Relaxed structures from a DFT study of an O vacancy near the interface of amorphous HfO2 on amorphous InGaZnO4

They can include metastable forms and reference structures, such as a clean host or a free molecule. Learned potentials proposed many of the starting structures, and made any amorphous part.

A periodic cell (Ga20Hf40In20O159Zn20, charge +2), relaxed in r2SCAN:
259
Lattice="11 0 0 0 11 0 0 0 26.3517" pbc="T T T"
O 7.836 1.032 0.071
O 6.03 8.408 0.096
In 1.708 9.324 0.225
O 5.144 0.105 0.486
O 4.367 5.717 0.454
Ga 0.885 4.346 0.73
O 3.419 8.282 0.683
In 9.487 2.183 0.853
O 10.389 5.614 0.907
Zn 5.205 2.027 1.01
O 0.192 7.986 1.116
O 7.591 9.767 1.547
O 7.188 5.46 1.644
Zn 6.975 7.534 1.576
In 4.823 9.582 1.833
In 9.681 9.596 1.835
In 1.891 1.036 1.918
O 0.741 10.3 1.859
O 0.818 2.881 2.043
O 1.83 5.384 2.013
Zn 7.246 0.61 2.062
Ga 8.986 5.515 2.226
In 3.603 6.639 2.192
O 3.66 2.145 2.256
O 8.782 7.469 2.298
O 6.6 2.457 2.387
O 9.258 0.82 2.546
Ga 0.62 6.786 2.459
O 9.206 3.664 2.646
Zn 6.109 4.274 2.732
O 5.353 7.756 2.777
Zn 2.888 3.771 2.897
O 3.191 10.412 2.906
O 1.945 7.831 3.155
O 4.476 4.911 3.422
O 5.832 10.886 3.401
O 10.438 5.954 3.649
Ga 1.565 9.61 3.589
Zn 4.206 0.923 3.762
In 0.109 3.91 3.792
Zn 8.013 2.579 3.867
O 10.306 9.335 3.966
O 1.22 0.593 4.099
In 10.134 0.501 4.462
O 7.653 6.01 4.527
In 9.079 7.625 4.469
O 2.002 4.028 4.657
In 5.784 7.253 4.743
Ga 6.805 10.432 4.858
O 3.658 6.888 4.973
O 7.276 8.705 5.029
O 10.16 2.674 5.137
O 8.107 0.769 5.188
O 6.702 3.307 5.16
O 3.7 1.639 5.473
In 3.749 4.855 5.46
O 1.859 9.324 5.55
Ga 7.258 4.871 5.922
In 1.936 0.662 6.103
Zn 5.317 2.253 6.18
Ga 2.951 8 6.212
O 5.653 5.721 6.315
O 5.94 0.13 6.366
O 9.924 7.559 6.431
O 10.826 10.994 6.401
Zn 0.087 9.066 6.469
O 4.683 8.533 6.797
Ga 10.561 3.046 6.878
Ga 7.66 1.071 7.039
O 0.003 4.78 7.251
O 8.314 4.988 7.445
O 3.518 4.278 7.469
Ga 4.801 10.229 7.501
O 0.984 2.011 7.634
Ga 9.765 6.156 7.56
O 2.115 7.097 7.624
O 9.122 2.246 7.737
Zn 1.782 5.051 7.731
Zn 5.582 7.029 7.73
O 2.996 10.602 7.737
O 6.424 2.307 7.773
O 8.36 10.682 8.06
In 10.283 0.513 8.389
O 0.372 9.652 8.576
O 7.151 7.376 8.752
In 7.795 3.53 9.009
O 5.565 10.472 9.133
Zn 2.076 2.19 9.18
Ga 4.288 4.448 9.217
Ga 2.126 9.977 9.249
O 4.463 6.521 9.265
O 10.282 6.751 9.293
In 7.428 9.326 9.265
Ga 2.688 6.947 9.422
Zn 5.581 1.403 9.463
O 3.979 2.587 9.595
O 2.306 5.155 9.794
O 6.073 4.535 9.886
Ga 10.811 8.46 9.872
O 1.786 8.342 10.241
O 2.305 0.384 10.337
O 7.309 1.909 10.295
O 10.248 0.932 10.395
O 9.274 3.962 10.488
In 6.305 6.627 10.582
O 9.284 9.153 10.632
Ga 9.707 5.717 10.753
O 1.409 2.701 10.962
O 6.599 8.872 11.137
In 8.542 0.633 11.403
Ga 1.715 4.425 11.532
Zn 0.795 0.663 11.583
In 3.431 1.893 11.636
O 8.224 6.411 11.563
O 5.347 1.114 11.756
O 0.169 5.434 11.829
Zn 6.546 2.849 11.932
O 3.495 4.036 12.021
Ga 5.766 10.311 12.002
O 4.921 6.77 12.117
In 9.909 3.229 12.42
In 8.535 8.392 12.507
O 0.387 9.915 12.479
O 8.107 2.095 12.927
Ga 4.559 5.197 12.877
O 7.513 10.55 12.888
O 4.473 9.572 12.981
O 10.841 1.529 13.142
O 6.193 4.31 13.157
Ga 1.035 8.403 13.227
O 2.648 1.016 13.343
O 2.018 6.819 13.434
O 10.386 7.538 13.39
O 1.151 3.913 13.519
Zn 7.746 5.709 13.642
Zn 5.481 8 13.571
O 9.44 4.619 13.898
O 7.301 7.573 13.879
Zn 10.507 10.732 13.976
Hf 0.246 5.726 14.104
Zn 3.362 10.381 14.273
Hf 1.452 2.162 14.491
Hf 7.375 0.972 14.652
O 4.266 5.492 14.712
O 1.899 8.923 14.828
O 5.63 2.228 15.089
O 9.016 10.895 15.178
Hf 3.011 7.122 15.307
Hf 5.663 4.211 15.424
O 4.732 8.176 15.385
O 0.704 0.322 15.513
O 7.364 5.136 15.589
O 8.394 2.338 15.748
O 1.649 5.652 15.784
O 6.117 10.816 15.786
O 2.881 2.644 15.858
O 0.05 2.783 15.887
O 10.208 5.992 15.878
Hf 9.183 4.263 16.18
O 3.358 10.748 16.156
Hf 9.977 1.145 16.532
Hf 4.542 1.266 16.594
Hf 5.865 9.027 16.837
Hf 1.295 9.735 16.788
O 7.513 7.986 16.955
O 10.802 8.235 17.134
O 2.394 7.831 17.157
O 5.417 4.279 17.362
Hf 0.591 6.387 17.441
Hf 1.781 3.345 17.519
O 10.893 4.317 17.642
O 10.479 10.595 17.764
O 8.316 4.628 17.935
O 5.091 7.401 17.96
O 5.881 1.473 18.072
Hf 6.743 6.105 18.199
Hf 9.039 8.717 18.159
O 9.345 1.955 18.275
O 3.488 2.276 18.282
O 2.233 10.243 18.408
O 7.948 10.369 18.52
O 2.112 5.144 18.551
O 5.099 9.923 18.557
O 1.04 1.965 18.667
Hf 3.548 8.488 19.054
Hf 5.232 3.215 19.192
O 8.118 7.18 19.245
Hf 9.825 3.748 19.295
O 10.585 6.139 19.307
Hf 9.689 0.388 19.632
Hf 2.571 0.834 19.721
O 5.839 5.285 19.737
O 1.671 7.769 19.717
Hf 6.318 0.242 19.77
O 9.998 9.011 19.954
O 6.852 2.505 20.198
O 4.568 1.27 20.395
Hf 1.377 5.766 20.381
O 8.627 4.751 20.522
O 0.531 0.175 20.623
O 3.006 9.923 20.646
O 9.703 2.174 20.744
O 0.409 4.029 20.714
O 4.265 7.588 20.691
O 4.153 3.825 20.806
O 8.121 0.141 20.898
Hf 9.256 6.641 20.937
Hf 0.797 9.129 21.059
O 2.269 2.002 21.398
O 5.991 9.917 21.466
Hf 4.66 5.71 21.615
Hf 7.535 3.552 21.767
O 0.149 7.014 21.754
Hf 0.375 2.226 21.876
O 7.927 7.807 21.876
O 2.535 5.917 21.997
Hf 4.121 2.331 22.342
O 6.503 5.205 22.302
Hf 4.18 9.223 22.282
Hf 7.905 9.763 22.391
O 2.078 8.675 22.618
O 10.079 9.554 22.567
O 4.024 0.223 22.854
O 6.155 2.419 22.896
O 8.942 5.595 22.862
O 5.086 7.387 23.12
O 4.146 4.284 23.229
O 8.713 2.875 23.268
O 0.61 0.81 23.459
O 0.4 3.392 23.529
Hf 1.522 6.951 23.46
Hf 7.238 6.719 23.573
O 8.501 0.116 24.009
O 7.267 8.753 24.119
O 3.254 2.116 24.312
Hf 9.701 4.399 24.349
Hf 10.389 10.421 24.372
O 3.933 9.263 24.528
O 6.102 0.286 24.577
Hf 7.302 1.961 24.575
O 0.079 6.016 24.606
O 2.936 6.328 24.717
Hf 4.106 0.237 24.882
O 5.877 5.829 24.894
O 0.589 8.627 24.885
Hf 1.197 2.061 25.013
Hf 4.003 4.345 25.196
O 8.476 6.326 25.27
Hf 4.562 7.412 25.322
O 8.262 3.559 25.639
O 5.569 3.065 25.754
Hf 7.253 10.008 25.791
O 10.767 0.817 25.918
Hf 10.139 7.274 25.867
O 9.284 9.257 25.917
O 10.759 3.351 25.95
O 2.27 3.676 26.039
O 2.359 0.392 26.132
Zn 6.889 4.825 26.199

A periodic cell (Ga20Hf40In20O159Zn20, charge +1, net moment 1 μB), relaxed in r2SCAN:
259
Lattice="11 0 0 0 11 0 0 0 26.3517" pbc="T T T"
O 7.86 1.063 0.068
O 6.044 8.416 0.102
In 1.711 9.335 0.234
O 4.378 5.72 0.43
O 5.172 0.104 0.478
Ga 0.868 4.354 0.717
O 3.43 8.289 0.664
In 9.52 2.178 0.886
O 10.379 5.618 0.891
Zn 5.224 2.041 0.989
O 0.2 7.982 1.126
O 7.616 9.797 1.54
Zn 6.973 7.514 1.577
O 7.18 5.445 1.676
In 4.836 9.587 1.83
In 1.878 1.066 1.904
In 9.685 9.567 1.858
O 0.732 10.317 1.857
O 0.749 2.867 1.993
O 1.842 5.385 1.99
Zn 7.246 0.606 2.094
O 3.651 2.184 2.204
Ga 8.993 5.532 2.235
In 3.628 6.632 2.176
O 8.769 7.472 2.321
O 6.585 2.435 2.385
Ga 0.648 6.79 2.48
O 9.217 3.689 2.644
O 9.222 0.905 2.67
O 5.355 7.762 2.774
O 3.195 10.473 2.837
Zn 2.947 3.809 2.899
Zn 6.168 4.241 2.861
O 1.984 7.845 3.145
O 4.51 4.934 3.479
O 5.841 10.866 3.46
Ga 1.611 9.64 3.576
Zn 4.232 0.97 3.71
O 10.458 5.953 3.652
Zn 8.122 2.488 3.835
In 0.099 3.866 3.798
O 10.305 9.317 3.93
O 1.203 0.645 4.096
O 7.665 5.991 4.541
In 9.104 7.628 4.523
In 10.161 0.406 4.586
O 2 4.026 4.599
In 5.799 7.17 4.725
Ga 6.795 10.387 4.931
O 3.698 6.884 5.005
O 7.259 8.656 5.045
O 6.788 3.283 5.074
O 10.196 2.658 5.208
O 8.141 0.68 5.275
O 3.751 1.736 5.41
In 3.65 4.855 5.547
O 2.042 9.472 5.451
Ga 7.27 4.833 5.923
In 1.998 0.655 6.075
Zn 5.429 2.201 6.071
Ga 2.992 8.071 6.165
O 5.642 5.634 6.348
O 5.983 0.092 6.473
O 9.886 7.561 6.487
O 10.907 10.768 6.492
O 4.699 8.555 6.842
Zn 0.365 8.838 6.752
Ga 10.629 3.079 6.952
Ga 7.742 1.048 7.105
O 0.086 4.794 7.406
O 8.347 4.934 7.424
O 1.779 7.46 7.395
O 0.996 1.94 7.618
O 3.302 4.558 7.586
Ga 9.784 6.123 7.575
Ga 4.805 10.223 7.585
O 6.462 2.318 7.721
Zn 5.5 6.998 7.733
O 3.077 10.82 7.748
O 9.186 2.201 7.78
Zn 1.736 5.64 8.06
O 8.376 10.69 8.2
In 10.391 0.425 8.428
O 7.142 7.296 8.701
O 0.57 9.59 8.836
In 7.79 3.529 8.985
Zn 2.085 2.146 9.152
Ga 4.18 4.538 9.243
O 4.418 6.669 9.325
O 10.316 6.707 9.322
In 7.6 9.171 9.278
Ga 2.404 9.89 9.277
O 5.504 10.502 9.306
Zn 5.542 1.529 9.38
O 3.946 2.645 9.566
O 6.003 4.556 9.84
O 2.417 5.296 10.106
Ga 10.929 8.365 10.056
O 7.237 1.939 10.284
O 2.334 0.34 10.386
O 10.194 0.933 10.409
O 9.182 3.95 10.492
In 6.311 6.579 10.553
Ga 3.095 6.996 10.625
O 9.3 9.028 10.62
Ga 9.681 5.688 10.749
O 1.397 2.65 10.938
O 1.548 8.016 11.011
O 6.551 8.847 11.112
In 8.44 0.589 11.345
Ga 5.245 10.188 11.266
O 8.188 6.396 11.549
Zn 0.738 0.589 11.577
In 3.405 1.831 11.619
Ga 1.687 4.317 11.64
O 5.309 1.002 11.717
Zn 6.475 2.837 11.921
O 0.059 5.241 11.876
O 4.543 6.726 11.924
O 3.481 3.896 12.15
In 9.83 3.192 12.405
O 0.282 9.923 12.531
In 8.57 8.389 12.563
O 4.226 9.476 12.602
O 7.994 2.064 12.91
Ga 4.479 5.167 12.902
Ga 1.07 8.329 12.981
O 8.071 10.444 13.006
O 6.157 4.375 13.076
O 10.783 1.535 13.175
O 2.623 0.961 13.329
O 10.405 7.462 13.313
O 2.027 6.69 13.41
Zn 5.427 8.168 13.368
O 1.172 3.879 13.563
Zn 7.724 5.675 13.611
O 7.132 7.504 13.732
O 9.4 4.573 13.925
Zn 10.294 10.701 13.944
Hf 0.228 5.69 14.095
Zn 3.302 10.278 14.131
Hf 1.424 2.09 14.469
Hf 7.439 0.911 14.639
O 4.28 5.5 14.714
O 1.867 8.849 14.705
O 5.659 2.218 15.065
O 4.681 8.238 15.204
Hf 2.987 7.11 15.257
Hf 5.662 4.19 15.415
O 8.991 10.842 15.385
O 0.673 0.294 15.504
O 7.35 5.128 15.576
O 8.434 2.319 15.718
O 6.093 10.794 15.71
O 2.884 2.601 15.83
O 1.638 5.634 15.793
O 0.09 2.776 15.914
O 10.19 5.991 15.863
O 3.365 10.694 16.036
Hf 9.18 4.245 16.165
Hf 4.52 1.234 16.52
Hf 10.008 1.143 16.577
Hf 5.809 9.004 16.729
Hf 1.302 9.719 16.714
O 7.502 8.054 16.9
O 2.387 7.845 17.106
O 10.789 8.245 17.105
O 5.399 4.266 17.34
Hf 0.575 6.391 17.417
Hf 1.761 3.343 17.468
O 10.872 4.329 17.628
O 5.053 7.371 17.838
O 10.489 10.591 17.822
O 8.293 4.633 17.917
O 5.845 1.448 18.027
Hf 9.03 8.755 18.124
O 3.465 2.269 18.25
Hf 6.728 6.1 18.165
O 9.33 1.983 18.291
O 2.256 10.262 18.331
O 2.097 5.143 18.527
O 5.113 9.888 18.493
O 1.02 1.967 18.634
O 7.97 10.412 18.552
Hf 3.538 8.49 18.999
Hf 5.208 3.194 19.154
O 8.095 7.193 19.187
Hf 9.817 3.789 19.293
O 10.575 6.124 19.294
Hf 9.659 0.426 19.64
Hf 6.306 0.231 19.736
Hf 2.549 0.837 19.677
O 5.824 5.291 19.7
O 1.657 7.774 19.669
O 9.969 8.913 19.964
O 6.838 2.499 20.155
O 4.552 1.264 20.358
Hf 1.377 5.77 20.356
O 8.613 4.787 20.515
O 0.505 0.163 20.6
O 4.262 7.585 20.632
O 2.994 9.92 20.596
O 0.417 4.034 20.7
O 9.68 2.212 20.756
O 4.154 3.821 20.782
O 8.1 0.167 20.918
Hf 9.251 6.7 20.898
Hf 0.782 9.118 21.029
O 2.259 1.994 21.373
O 5.974 9.916 21.429
Hf 4.665 5.714 21.587
Hf 7.532 3.538 21.73
O 0.156 7.021 21.734
Hf 0.371 2.244 21.868
O 7.896 7.829 21.851
O 2.54 5.928 21.971
Hf 4.173 9.225 22.244
Hf 4.116 2.33 22.316
O 6.508 5.2 22.278
Hf 7.89 9.778 22.392
O 2.071 8.684 22.589
O 10.059 9.555 22.564
O 4.02 0.223 22.832
O 8.955 5.643 22.847
O 6.152 2.419 22.868
O 5.077 7.387 23.076
O 4.143 4.287 23.205
O 8.703 2.899 23.256
O 0.595 0.821 23.447
Hf 1.527 6.958 23.44
O 0.399 3.406 23.512
Hf 7.246 6.724 23.549
O 8.5 0.12 24.015
O 7.245 8.763 24.113
O 3.248 2.119 24.288
Hf 9.683 4.427 24.34
Hf 10.387 10.423 24.368
O 3.95 9.268 24.499
O 6.105 0.311 24.572
Hf 7.299 1.996 24.576
O 0.091 6.026 24.596
O 2.949 6.342 24.694
Hf 4.109 0.243 24.863
O 5.887 5.847 24.876
O 0.601 8.637 24.882
Hf 1.189 2.071 24.998
Hf 3.992 4.355 25.172
O 8.486 6.349 25.253
Hf 4.577 7.428 25.303
O 8.234 3.606 25.613
O 5.561 3.074 25.724
Hf 7.261 10.032 25.79
O 10.778 0.817 25.918
O 10.738 3.356 25.923
Hf 10.151 7.28 25.863
O 9.289 9.257 25.91
O 2.254 3.694 26.011
O 2.368 0.396 26.114
Zn 6.854 4.841 26.226

A periodic cell (Ga20Hf40In20O159Zn20, charge +2), relaxed in r2SCAN:
259
Lattice="11 0 0 0 11 0 0 0 26.3517" pbc="T T T"
O 7.871 1.066 0.08
O 6.033 8.429 0.127
In 1.695 9.353 0.258
O 4.356 5.726 0.442
O 5.157 0.127 0.508
Ga 0.86 4.355 0.734
O 3.412 8.3 0.67
In 9.525 2.179 0.896
O 10.377 5.628 0.883
Zn 5.188 2.061 1.02
O 0.175 7.986 1.153
Zn 6.914 7.489 1.598
O 7.597 9.816 1.564
O 7.146 5.444 1.675
In 4.825 9.596 1.847
In 1.856 1.077 1.922
In 9.655 9.546 1.873
O 0.698 10.325 1.879
O 0.707 2.859 1.995
O 1.808 5.371 2.048
Zn 7.213 0.626 2.111
Ga 8.973 5.537 2.194
In 3.587 6.64 2.163
O 3.625 2.199 2.264
O 8.715 7.462 2.34
O 6.557 2.464 2.396
Ga 0.617 6.801 2.516
O 9.199 3.711 2.617
O 9.173 0.952 2.701
O 5.295 7.763 2.807
O 3.17 10.475 2.845
Zn 6.126 4.267 2.887
Zn 2.958 3.833 2.968
O 1.964 7.851 3.165
O 5.806 10.881 3.49
O 4.49 4.984 3.556
Ga 1.592 9.652 3.579
O 10.411 5.96 3.667
Zn 4.18 0.957 3.753
Zn 8.104 2.527 3.818
In 0.073 3.882 3.782
O 10.219 9.312 3.956
O 1.171 0.639 4.111
In 8.994 7.619 4.525
In 10.114 0.416 4.572
O 7.54 5.977 4.591
O 1.964 3.974 4.654
In 5.678 7.111 4.758
Ga 6.734 10.355 4.962
O 6.76 3.248 5.093
O 3.593 6.851 5.124
O 7.144 8.612 5.082
O 10.122 2.688 5.175
O 8.097 0.62 5.316
O 3.703 1.657 5.498
O 1.978 9.472 5.463
In 3.53 4.839 5.679
Ga 7.174 4.804 5.964
In 1.933 0.615 6.114
Zn 5.41 2.163 6.055
Ga 2.908 8.089 6.24
O 5.925 0.051 6.524
O 5.52 5.536 6.457
O 9.799 7.584 6.492
O 10.845 10.834 6.494
Zn 0.254 8.891 6.706
Ga 10.586 3.118 6.9
O 4.626 8.507 6.93
Ga 7.717 1.043 7.109
O 0.075 4.815 7.398
O 8.306 4.941 7.422
Ga 9.754 6.116 7.536
O 1.663 7.531 7.454
O 0.972 1.993 7.59
Ga 4.743 10.188 7.632
O 6.443 2.312 7.711
O 9.158 2.236 7.756
O 3.108 4.488 7.763
Zn 5.406 6.952 7.816
O 2.965 10.613 7.833
Zn 1.646 5.778 8.251
O 8.335 10.763 8.308
In 10.361 0.542 8.446
O 7.09 7.295 8.709
O 0.407 9.693 8.789
Zn 2.161 2.714 8.87
In 7.751 3.532 8.98
Zn 5.549 1.503 9.335
O 10.351 6.671 9.305
In 7.589 9.158 9.262
Ga 4.194 4.624 9.352
Ga 2.181 9.883 9.358
O 5.417 10.487 9.351
O 3.999 2.668 9.535
O 4.361 6.635 9.471
O 6.031 4.571 9.866
Ga 10.915 8.358 9.951
O 2.329 5.348 10.211
O 7.209 1.928 10.281
O 1.817 8.271 10.433
O 10.186 0.993 10.454
O 9.168 3.933 10.453
O 2.499 0.078 10.643
In 6.326 6.585 10.582
O 9.308 8.979 10.594
Ga 9.673 5.66 10.724
O 1.481 2.636 10.77
Ga 3.034 6.929 11.012
O 6.591 8.901 11.134
In 8.396 0.546 11.294
Ga 5.236 10.205 11.302
Zn 0.785 0.629 11.529
In 3.416 1.809 11.503
O 8.212 6.388 11.554
Ga 1.688 4.249 11.652
O 5.33 0.998 11.796
O 0.019 5.164 11.868
Zn 6.441 2.771 11.954
O 3.557 3.897 12.047
O 4.697 6.699 12.031
In 9.77 3.148 12.354
In 8.598 8.381 12.539
O 0.303 9.93 12.474
O 4.28 9.437 12.653
O 8.002 2.018 12.902
Ga 4.543 5.096 12.927
O 2.159 6.88 12.935
O 8.204 10.435 13.007
O 10.865 1.584 13.139
O 6.206 4.315 13.126
Ga 1.065 8.424 13.078
O 2.703 1.039 13.32
O 10.458 7.465 13.295
Zn 5.516 8.157 13.412
O 1.293 3.922 13.546
Zn 7.734 5.653 13.635
O 7.224 7.501 13.768
O 9.429 4.533 13.914
Zn 10.273 10.774 13.869
Hf 0.186 5.677 14.024
Zn 3.393 10.37 14.101
Hf 1.482 2.111 14.466
Hf 7.461 0.915 14.659
O 4.275 5.495 14.717
O 1.917 8.835 14.705
O 5.686 2.22 15.118
Hf 3.08 7.202 15.245
O 4.796 8.242 15.256
O 9.017 10.844 15.383
O 0.707 0.286 15.467
Hf 5.663 4.19 15.459
O 7.368 5.103 15.581
O 1.619 5.821 15.58
O 8.466 2.312 15.713
O 6.119 10.793 15.725
O 10.186 5.967 15.824
O 2.921 2.615 15.857
O 0.134 2.767 15.909
O 3.37 10.708 16.007
Hf 9.196 4.226 16.173
Hf 10.05 1.128 16.566
Hf 4.555 1.22 16.558
Hf 1.357 9.747 16.719
Hf 5.921 9.01 16.782
O 7.591 8.022 16.904
O 2.492 7.851 17.085
O 10.861 8.239 17.082
Hf 0.6 6.375 17.345
O 5.426 4.283 17.38
Hf 1.789 3.297 17.5
O 10.905 4.327 17.607
O 10.555 10.585 17.806
O 8.326 4.622 17.923
O 5.138 7.392 17.878
O 5.893 1.46 18.048
Hf 9.099 8.742 18.13
Hf 6.774 6.096 18.204
O 9.369 1.967 18.28
O 3.499 2.253 18.275
O 2.32 10.276 18.33
O 2.119 5.163 18.447
O 5.156 9.915 18.502
O 8.01 10.387 18.527
O 1.044 1.943 18.659
Hf 3.598 8.503 19.015
Hf 5.249 3.195 19.186
O 8.135 7.205 19.214
Hf 9.851 3.769 19.286
O 10.613 6.166 19.254
Hf 9.72 0.408 19.642
Hf 2.597 0.828 19.714
O 5.867 5.29 19.735
O 1.714 7.798 19.665
Hf 6.356 0.244 19.753
O 10.021 8.962 19.96
O 6.882 2.51 20.184
Hf 1.407 5.795 20.309
O 4.6 1.271 20.382
O 8.655 4.778 20.503
O 0.562 0.159 20.61
O 4.305 7.592 20.645
O 3.043 9.926 20.611
O 9.738 2.199 20.744
O 0.458 4.05 20.664
O 4.176 3.827 20.793
O 8.149 0.153 20.904
Hf 9.281 6.685 20.906
Hf 0.824 9.122 21.037
O 2.295 2.006 21.388
O 6.011 9.929 21.445
Hf 4.682 5.721 21.602
O 0.186 7.022 21.71
Hf 7.564 3.57 21.758
Hf 0.407 2.266 21.878
O 2.553 5.928 21.946
O 7.944 7.827 21.87
Hf 4.146 2.342 22.339
O 6.521 5.213 22.302
Hf 4.208 9.239 22.269
Hf 7.924 9.777 22.399
O 2.103 8.68 22.6
O 10.088 9.561 22.575
O 8.962 5.616 22.835
O 4.043 0.238 22.853
O 6.182 2.437 22.888
O 5.092 7.396 23.093
O 4.156 4.296 23.215
O 8.744 2.891 23.257
Hf 1.548 6.946 23.425
O 0.606 0.838 23.454
O 0.429 3.429 23.515
Hf 7.26 6.733 23.567
O 8.511 0.129 24.018
O 7.254 8.774 24.122
O 3.261 2.137 24.31
Hf 9.697 4.436 24.348
Hf 10.402 10.436 24.377
O 3.972 9.282 24.512
O 6.112 0.322 24.602
Hf 7.333 1.987 24.578
O 0.105 6.04 24.586
O 2.96 6.341 24.689
Hf 4.117 0.255 24.889
O 5.899 5.868 24.902
O 0.609 8.657 24.897
Hf 1.196 2.083 25.01
Hf 3.984 4.358 25.183
O 8.513 6.36 25.238
Hf 4.578 7.436 25.312
O 8.232 3.614 25.603
O 5.549 3.095 25.76
Hf 7.265 10.036 25.808
O 10.787 0.825 25.927
O 10.739 3.362 25.924
Hf 10.167 7.295 25.854
O 9.288 9.266 25.924
O 2.252 3.701 26.038
O 2.368 0.411 26.137
Zn 6.817 4.795 26.24
